Relaxed structures: Cs2PtF4Cl2

A uniaxial stress strained Cs2PtF4Cl2 along [001]. Positive strain is tensile. Indices refer to the conventional cell of the ordered crystal (I4/mmm). The atoms and the rest of the lattice relaxed, so that the only stress is the imposed one.

Cs2PtF4Cl2 (I4/mmm), relaxed in PBEsol (our DFT code):
{"group": "I4/mmm", "cell": {"a": 6.968, "c": 8.453}, "sites": [["Cl", "4e", 0, 0, 0.2724], ["Cs", "4d", 0, 0.5, 0.25], ["F", "8h", 0.1986, 0.1986, 0], ["Pt", "2a", 0, 0, 0]]}

Cs2PtF4Cl2 (I4/mmm), relaxed in r2SCAN+SOC (our DFT code):
{"group": "I4/mmm", "cell": {"a": 7.056, "c": 8.318}, "sites": [["Cl", "4e", 0, 0, 0.2788], ["Cs", "4d", 0, 0.5, 0.25], ["F", "8h", 0.1964, 0.1964, 0], ["Pt", "2a", 0, 0, 0]]}

Cs2PtF4Cl2 (I4/mmm), relaxed in WC (SIESTA):
{"group": "I4/mmm", "cell": {"a": 6.857, "c": 8.06}, "sites": [["Cl", "4e", 0, 0, 0.2869], ["Cs", "4d", 0, 0.5, 0.25], ["F", "8h", 0.2024, 0.2024, 0], ["Pt", "2a", 0, 0, 0]]}

Cs2PtF4Cl2 (I4/mmm), -2% uniaxial strain along [001], relaxed in r2SCAN (our DFT code):
{"group": "I4/mmm", "cell": {"a": 7.074, "c": 8.143}, "sites": [["Cl", "4e", 0, 0, 0.2844], ["Cs", "4d", 0, 0.5, 0.25], ["F", "8h", 0.1957, 0.1957, 0], ["Pt", "2a", 0, 0, 0]]}

Cs2PtF4Cl2 (I4/mmm), -2% uniaxial strain along [001], relaxed in PBEsol (our DFT code):
{"group": "I4/mmm", "cell": {"a": 6.986, "c": 8.284}, "sites": [["Cl", "4e", 0, 0, 0.278], ["Cs", "4d", 0, 0.5, 0.25], ["F", "8h", 0.198, 0.198, 0], ["Pt", "2a", 0, 0, 0]]}

Cs2PtF4Cl2 (I4/mmm), -2% uniaxial strain along [001], relaxed in r2SCAN+SOC (our DFT code):
{"group": "I4/mmm", "cell": {"a": 7.075, "c": 8.152}, "sites": [["Cl", "4e", 0, 0, 0.2843], ["Cs", "4d", 0, 0.5, 0.25], ["F", "8h", 0.1958, 0.1958, 0], ["Pt", "2a", 0, 0, 0]]}

Cs2PtF4Cl2 (I4/mmm), -2% uniaxial strain along [001], relaxed in WC (SIESTA):
{"group": "I4/mmm", "cell": {"a": 6.88, "c": 7.898}, "sites": [["Cl", "4e", 0, 0, 0.2927], ["Cs", "4d", 0, 0.5, 0.25], ["F", "8h", 0.2018, 0.2018, 0], ["Pt", "2a", 0, 0, 0]]}

Cs2PtF4Cl2 (I4/mmm), -1% uniaxial strain along [001], relaxed in r2SCAN (our DFT code):
{"group": "I4/mmm", "cell": {"a": 7.065, "c": 8.226}, "sites": [["Cl", "4e", 0, 0, 0.2816], ["Cs", "4d", 0, 0.5, 0.25], ["F", "8h", 0.196, 0.196, 0], ["Pt", "2a", 0, 0, 0]]}

Cs2PtF4Cl2 (I4/mmm), -1% uniaxial strain along [001], relaxed in PBEsol (our DFT code):
{"group": "I4/mmm", "cell": {"a": 6.978, "c": 8.368}, "sites": [["Cl", "4e", 0, 0, 0.2751], ["Cs", "4d", 0, 0.5, 0.25], ["F", "8h", 0.1983, 0.1983, 0], ["Pt", "2a", 0, 0, 0]]}

Cs2PtF4Cl2 (I4/mmm), -1% uniaxial strain along [001], relaxed in r2SCAN+SOC (our DFT code):
{"group": "I4/mmm", "cell": {"a": 7.065, "c": 8.235}, "sites": [["Cl", "4e", 0, 0, 0.2815], ["Cs", "4d", 0, 0.5, 0.25], ["F", "8h", 0.1961, 0.1961, 0], ["Pt", "2a", 0, 0, 0]]}

Cs2PtF4Cl2 (I4/mmm), -1% uniaxial strain along [001], relaxed in WC (SIESTA):
{"group": "I4/mmm", "cell": {"a": 6.868, "c": 7.978}, "sites": [["Cl", "4e", 0, 0, 0.2898], ["Cs", "4d", 0, 0.5, 0.25], ["F", "8h", 0.2021, 0.2021, 0], ["Pt", "2a", 0, 0, 0]]}

Cs2PtF4Cl2 (I4/mmm), +1% uniaxial strain along [001], relaxed in r2SCAN (our DFT code):
{"group": "I4/mmm", "cell": {"a": 7.046, "c": 8.392}, "sites": [["Cl", "4e", 0, 0, 0.2761], ["Cs", "4d", 0, 0.5, 0.25], ["F", "8h", 0.1965, 0.1965, 0], ["Pt", "2a", 0, 0, 0]]}

Cs2PtF4Cl2 (I4/mmm), +1% uniaxial strain along [001], relaxed in PBEsol (our DFT code):
{"group": "I4/mmm", "cell": {"a": 6.96, "c": 8.538}, "sites": [["Cl", "4e", 0, 0, 0.2697], ["Cs", "4d", 0, 0.5, 0.25], ["F", "8h", 0.1988, 0.1988, 0], ["Pt", "2a", 0, 0, 0]]}

Cs2PtF4Cl2 (I4/mmm), +1% uniaxial strain along [001], relaxed in r2SCAN+SOC (our DFT code):
{"group": "I4/mmm", "cell": {"a": 7.047, "c": 8.401}, "sites": [["Cl", "4e", 0, 0, 0.2761], ["Cs", "4d", 0, 0.5, 0.25], ["F", "8h", 0.1966, 0.1966, 0], ["Pt", "2a", 0, 0, 0]]}

Cs2PtF4Cl2 (I4/mmm), +1% uniaxial strain along [001], relaxed in WC (SIESTA):
{"group": "I4/mmm", "cell": {"a": 6.845, "c": 8.139}, "sites": [["Cl", "4e", 0, 0, 0.2841], ["Cs", "4d", 0, 0.5, 0.25], ["F", "8h", 0.2028, 0.2028, 0], ["Pt", "2a", 0, 0, 0]]}

Cs2PtF4Cl2 (I4/mmm), +2% uniaxial strain along [001], relaxed in r2SCAN (our DFT code):
{"group": "I4/mmm", "cell": {"a": 7.038, "c": 8.475}, "sites": [["Cl", "4e", 0, 0, 0.2734], ["Cs", "4d", 0, 0.5, 0.25], ["F", "8h", 0.1967, 0.1967, 0], ["Pt", "2a", 0, 0, 0]]}

Cs2PtF4Cl2 (I4/mmm), +2% uniaxial strain along [001], relaxed in PBEsol (our DFT code):
{"group": "I4/mmm", "cell": {"a": 6.952, "c": 8.622}, "sites": [["Cl", "4e", 0, 0, 0.267], ["Cs", "4d", 0, 0.5, 0.25], ["F", "8h", 0.199, 0.199, 0], ["Pt", "2a", 0, 0, 0]]}

Cs2PtF4Cl2 (I4/mmm), +2% uniaxial strain along [001], relaxed in r2SCAN+SOC (our DFT code):
{"group": "I4/mmm", "cell": {"a": 7.038, "c": 8.484}, "sites": [["Cl", "4e", 0, 0, 0.2734], ["Cs", "4d", 0, 0.5, 0.25], ["F", "8h", 0.1968, 0.1968, 0], ["Pt", "2a", 0, 0, 0]]}

Cs2PtF4Cl2 (I4/mmm), +2% uniaxial strain along [001], relaxed in WC (SIESTA):
{"group": "I4/mmm", "cell": {"a": 6.837, "c": 8.22}, "sites": [["Cl", "4e", 0, 0, 0.2813], ["Cs", "4d", 0, 0.5, 0.25], ["F", "8h", 0.2031, 0.2031, 0], ["Pt", "2a", 0, 0, 0]]}

Cs2PtF4Cl2 (I4/mmm), +2% uniaxial strain along [001], other dimensions held, relaxed in r2SCAN (our DFT code):
{"group": "I4/mmm", "cell": {"a": 7.054, "c": 8.475}, "sites": [["Cl", "4e", 0, 0, 0.2734], ["Cs", "4d", 0, 0.5, 0.25], ["F", "8h", 0.1963, 0.1963, 0], ["Pt", "2a", 0, 0, 0]]}

Cs2PtF4Cl2 (I4/mmm), +2% uniaxial strain along [001], other dimensions held, relaxed in PBEsol (our DFT code):
{"group": "I4/mmm", "cell": {"a": 6.968, "c": 8.622}, "sites": [["Cl", "4e", 0, 0, 0.2671], ["Cs", "4d", 0, 0.5, 0.25], ["F", "8h", 0.1986, 0.1986, 0], ["Pt", "2a", 0, 0, 0]]}

Cs2PtF4Cl2 (I4/mmm), +2% uniaxial strain along [001], other dimensions held, relaxed in r2SCAN+SOC (our DFT code):
{"group": "I4/mmm", "cell": {"a": 7.056, "c": 8.484}, "sites": [["Cl", "4e", 0, 0, 0.2734], ["Cs", "4d", 0, 0.5, 0.25], ["F", "8h", 0.1964, 0.1964, 0], ["Pt", "2a", 0, 0, 0]]}

Cs2PtF4Cl2 (I4/mmm), +2% uniaxial strain along [001], other dimensions held, relaxed in WC (SIESTA):
{"group": "I4/mmm", "cell": {"a": 6.857, "c": 8.22}, "sites": [["Cl", "4e", 0, 0, 0.2813], ["Cs", "4d", 0, 0.5, 0.25], ["F", "8h", 0.2025, 0.2025, 0], ["Pt", "2a", 0, 0, 0]]}
